Relaxed structures from a DFT study of these cases:
- Zr in place of one Mo atom in the top plane of the Mo(110) surface
- Zr in place of one Mo atom 2.1 Å below the Mo(110) surface
- Zr in place of one Mo atom 4.4 Å below the Mo(110) surface

They can include metastable forms, forms that only their symmetry keeps from distorting, and reference structures, such as a clean host or a free molecule. Many lattices were held, and may come from another functional. Learned potentials proposed many of the starting structures, and made any amorphous part.

A slab (47 Mo and 1 Zr atoms), relaxed in rev-vdW-DF2 with the first 16 atoms held:
48
Lattice="7.7127 0 0 -2.5709 7.2716 0 0 0 24.6" pbc="T T F"
Mo 0 0 5.5
Mo 2.571 0.909 5.5
Mo 5.142 1.818 5.5
Mo 0 2.727 5.5
Mo 2.571 3.636 5.5
Mo 5.142 4.545 5.5
Mo 0 5.454 5.5
Mo 2.571 6.363 5.5
Mo 3.856 0 7.727
Mo 6.427 0.909 7.727
Mo 1.286 1.818 7.727
Mo 3.856 2.727 7.727
Mo -1.286 3.636 7.727
Mo 1.286 4.545 7.727
Mo 3.856 5.454 7.727
Mo -1.286 6.363 7.727
Mo 2.571 0.909 9.949
Mo 0 2.727 9.948
Mo 5.142 1.818 9.965
Mo 2.571 3.637 9.959
Mo 5.14 4.546 9.958
Mo 0 5.454 9.965
Mo 2.573 6.362 9.958
Mo 5.141 7.271 9.959
Mo 6.43 0.91 12.181
Mo 1.285 1.818 12.19
Mo 3.853 2.725 12.181
Mo 6.422 3.639 12.188
Mo 1.285 4.541 12.181
Mo 3.856 5.454 12.189
Mo -1.285 6.366 12.181
Mo 1.29 7.268 12.188
Mo 2.561 0.916 14.399
Mo 5.142 1.818 14.417
Mo 0.01 2.72 14.399
Mo 2.581 3.651 14.446
Mo 5.147 4.541 14.416
Mo 0 5.454 14.417
Mo 2.566 6.366 14.416
Mo 5.131 7.257 14.447
Mo 6.442 0.993 16.546
Mo 3.842 2.643 16.546
Mo 6.425 3.637 16.539
Mo 1.211 4.503 16.545
Mo -1.211 6.404 16.546
Mo 1.288 7.27 16.539
Mo 1.285 1.818 16.579
Zr 3.856 5.454 16.889

A slab (47 Mo and 1 Zr atoms), relaxed in rev-vdW-DF2 with the first 16 atoms held:
48
Lattice="7.7127 0 0 -2.5709 7.2716 0 0 0 24.6" pbc="T T F"
Mo 0 0 5.5
Mo 2.571 0.909 5.5
Mo 5.142 1.818 5.5
Mo 0 2.727 5.5
Mo 2.571 3.636 5.5
Mo 5.142 4.545 5.5
Mo 0 5.454 5.5
Mo 2.571 6.363 5.5
Mo 3.856 0 7.727
Mo 6.427 0.909 7.727
Mo 1.286 1.818 7.727
Mo 3.856 2.727 7.727
Mo -1.286 3.636 7.727
Mo 1.286 4.545 7.727
Mo 3.856 5.454 7.727
Mo -1.286 6.363 7.727
Mo 2.571 0.909 9.955
Mo 5.145 1.821 9.956
Mo 0.002 2.726 9.966
Mo 2.573 3.64 9.956
Mo 5.142 4.545 9.952
Mo -0.002 5.45 9.956
Mo 2.569 6.364 9.966
Mo 5.139 7.269 9.956
Mo 6.428 0.909 12.195
Mo 1.266 1.832 12.161
Mo 3.867 2.742 12.181
Mo 6.422 3.641 12.182
Mo 1.286 4.545 12.195
Mo 3.863 5.45 12.182
Mo -1.295 6.349 12.181
Mo 1.306 7.258 12.161
Zr 2.572 0.91 14.432
Mo 5.179 1.843 14.445
Mo 2.582 3.679 14.445
Mo 5.142 4.545 14.445
Mo -0.01 5.412 14.445
Mo 5.106 7.248 14.445
Mo -0.018 2.741 14.457
Mo 2.59 6.35 14.457
Mo 6.428 0.91 16.578
Mo 1.236 1.854 16.628
Mo 3.87 2.746 16.577
Mo 6.417 3.644 16.614
Mo 1.286 4.545 16.578
Mo 3.868 5.447 16.614
Mo -1.298 6.345 16.577
Mo 1.337 7.237 16.628

A slab (47 Mo and 1 Zr atoms), relaxed in rev-vdW-DF2 with the first 16 atoms held:
48
Lattice="7.7127 0 0 -2.5709 7.2716 0 0 0 24.6" pbc="T T F"
Mo 0 0 5.5
Mo 2.571 0.909 5.5
Mo 5.142 1.818 5.5
Mo 0 2.727 5.5
Mo 2.571 3.636 5.5
Mo 5.142 4.545 5.5
Mo 0 5.454 5.5
Mo 2.571 6.363 5.5
Mo 3.856 0 7.727
Mo 6.427 0.909 7.727
Mo 1.286 1.818 7.727
Mo 3.856 2.727 7.727
Mo -1.286 3.636 7.727
Mo 1.286 4.545 7.727
Mo 3.856 5.454 7.727
Mo -1.286 6.363 7.727
Mo 2.547 0.926 9.932
Mo 2.595 6.346 9.932
Mo 0 0 9.966
Mo 5.146 1.824 9.961
Mo -0.007 2.732 9.954
Mo 2.571 3.636 9.966
Mo 5.149 4.54 9.954
Mo -0.005 5.447 9.961
Zr 3.857 0 12.213
Mo 6.468 0.933 12.205
Mo 1.266 1.832 12.207
Mo 3.866 2.773 12.205
Mo -1.286 3.636 12.207
Mo 1.276 4.498 12.205
Mo 3.876 5.44 12.206
Mo -1.326 6.339 12.205
Mo 0 0 14.463
Mo 2.55 0.924 14.498
Mo 5.151 1.832 14.472
Mo -0.006 2.731 14.472
Mo 2.571 3.636 14.463
Mo 5.148 4.541 14.472
Mo -0.01 5.44 14.472
Mo 2.592 6.348 14.498
Mo 3.856 0.001 16.598
Mo 6.428 0.913 16.602
Mo 1.296 1.811 16.584
Mo 3.858 2.73 16.602
Mo -1.286 3.637 16.598
Mo 1.282 4.543 16.602
Mo 3.845 5.462 16.584
Mo -1.288 6.36 16.602
